Relaxed structures from a DFT study of gaseous RhO3; name: rhodium trioxide

They can include metastable forms and fragments. An ion may have rearranged or come apart. Learned potentials proposed many of the starting structures.

The neutral form of RhO3 (3 O and 1 Rh atoms, doublet), relaxed in ωB97X-D3(BJ):
4
pbc="F F F"
Rh 0.027 -0.032 -0.036
O 0.837 -1.008 -1.13
O -0.04 1.669 -0.151
O -0.825 -0.629 1.317

The cation of RhO3 (3 O and 1 Rh atoms, charge +1, triplet), relaxed in ωB97X-D3(BJ):
4
pbc="F F F"
Rh 0.021 -0.027 -0.03
O 0.814 -1.021 -1.16
O 0.003 1.685 -0.132
O -0.838 -0.637 1.322

The anion of RhO3 (3 O and 1 Rh atoms, charge -1, triplet), relaxed in ωB97X-D3(BJ):
4
pbc="F F F"
Rh -0.001 -0.002 0
O 1.471 -0.888 -0.043
O -0.759 0.332 1.505
O -0.711 0.558 -1.462
